Relaxed surfaces of In4SeSb3 (I4/mmm)

Miller indices refer to the conventional cell with roughly a = 6.0 Å, c = 12.1 Å. A slab's termination, or an adsorbate's site, needn't be the most stable one. Unless it was free, the lattice is the bulk crystal's, which may come from another functional.

A (001) slab (12 In, 9 Sb and 3 Se atoms), relaxed in r2SCAN+rVV10 with the first 8 atoms held:
24
Lattice="5.9908 0 0 0 5.9908 0 0 0 29.4224" pbc="T T F"
In 2.995 2.995 13.159
Sb 2.995 0 13.269
Sb 0 2.995 13.269
In 0 0 13.379
Se 0 0 16.264
In 2.995 0 16.264
In 0 2.995 16.264
Sb 2.995 2.995 16.264
Sb 2.995 0 7.189
Sb 0 2.995 7.189
In 0 0 7.419
In 2.995 2.995 7.529
In 2.995 0 10.157
In 0 2.995 10.157
Se 2.995 2.995 10.303
Sb 0 0 10.404
Sb 2.995 0 19.206
Sb 0 2.995 19.206
In 0 0 19.458
In 2.995 2.995 19.537
In 2.995 0 22.181
In 0 2.995 22.181
Se 2.995 2.995 22.314
Sb 0 0 22.503

A (101) slab (12 In, 9 Sb and 3 Se atoms), relaxed in r2SCAN+rVV10 with the first 8 atoms held:
24
Lattice="5.9908 0 0 -2.9954 6.6963 0 0 0 29.0746" pbc="T T F"
Sb 2.995 5.355 12.528
In 0 5.453 12.577
In 0 1.337 13.868
Se 2.995 1.337 13.868
In 2.995 3.916 15.158
Sb 0 4.015 15.207
In 0 6.693 16.547
Sb 2.995 6.693 16.547
Sb 0 1.603 6.937
In 2.995 1.668 7.395
In 0 3.919 8.614
Se 2.995 4.094 8.624
In 0 0.143 9.531
Sb 0 6.588 9.763
Sb 0 2.591 11.25
In 2.995 2.737 11.157
Sb 2.995 2.69 17.826
In 0 2.656 18.091
In 2.995 5.329 19.238
Se 0 5.446 19.172
In 2.995 1.515 20.537
Sb 0 1.232 20.758
In 0 4.047 21.536
Sb 2.995 4.14 21.904

A (105) slab (40 In, 30 Sb and 10 Se atoms), relaxed in r2SCAN+rVV10 with the first 28 atoms held:
80
Lattice="5.9908 0 0 0 32.2602 0 0 0 25.4617" pbc="T T F"
In 0 1.071 10.96
In 2.995 17.201 10.96
Sb 2.995 1.112 11.063
Sb 0 17.242 11.063
Sb 0 7.786 11.619
In 2.995 7.786 11.619
In 0 23.916 11.619
Sb 2.995 23.916 11.619
Sb 2.995 14.461 12.175
Sb 0 30.591 12.175
In 0 14.502 12.277
In 2.995 30.632 12.277
In 0 5.005 12.731
Se 2.995 5.005 12.731
Se 0 21.135 12.731
In 2.995 21.135 12.731
In 2.995 11.638 13.185
In 0 27.769 13.185
Sb 0 11.679 13.287
Sb 2.995 27.809 13.287
Sb 0 2.224 13.843
In 2.995 2.224 13.843
In 0 18.354 13.843
Sb 2.995 18.354 13.843
Sb 2.995 8.898 14.399
Sb 0 25.028 14.399
In 0 8.939 14.501
In 2.995 25.069 14.501
Sb 2.995 2.552 6.826
In 0 2.454 7.378
Sb 0 10.377 7.505
Sb 2.995 26.825 7.698
In 2.995 9.695 8.037
In 0 25.863 7.986
In 2.995 0.086 8.291
Se 2.995 16.072 8.379
Se 0 32.163 8.389
In 0 15.873 8.475
Sb 0 23.004 8.736
Sb 2.995 6.825 8.782
In 0 6.746 8.89
Sb 0 12.934 8.87
In 2.995 22.763 8.925
Sb 2.995 29.457 8.968
In 2.995 13.489 9.389
In 2.995 3.82 9.5
In 0 29.462 9.48
Sb 0 3.963 9.977
Sb 2.995 20.032 10.003
In 0 20.199 10.186
In 0 10.466 10.528
In 2.995 26.609 10.587
Se 0 26.773 10.59
Se 2.995 10.55 10.655
Se 0 15.59 14.807
In 2.995 15.674 14.934
Se 2.995 31.627 14.872
In 0 31.791 14.874
In 2.995 5.941 15.276
Sb 0 6.108 15.459
Sb 2.995 22.177 15.485
In 0 22.32 15.962
In 2.995 28.939 15.981
In 0 12.651 16.073
In 0 3.377 16.536
Sb 0 28.943 16.494
Sb 2.995 13.206 16.591
In 2.995 19.394 16.572
Sb 2.995 3.136 16.725
Sb 0 19.315 16.68
In 2.995 10.267 16.986
Se 0 10.068 17.082
Se 2.995 26.237 17.073
In 0 26.054 17.171
In 0 16.444 17.425
In 2.995 0.277 17.475
Sb 0 31.575 17.764
Sb 2.995 15.763 17.957
In 2.995 23.686 18.084
Sb 0 23.588 18.635
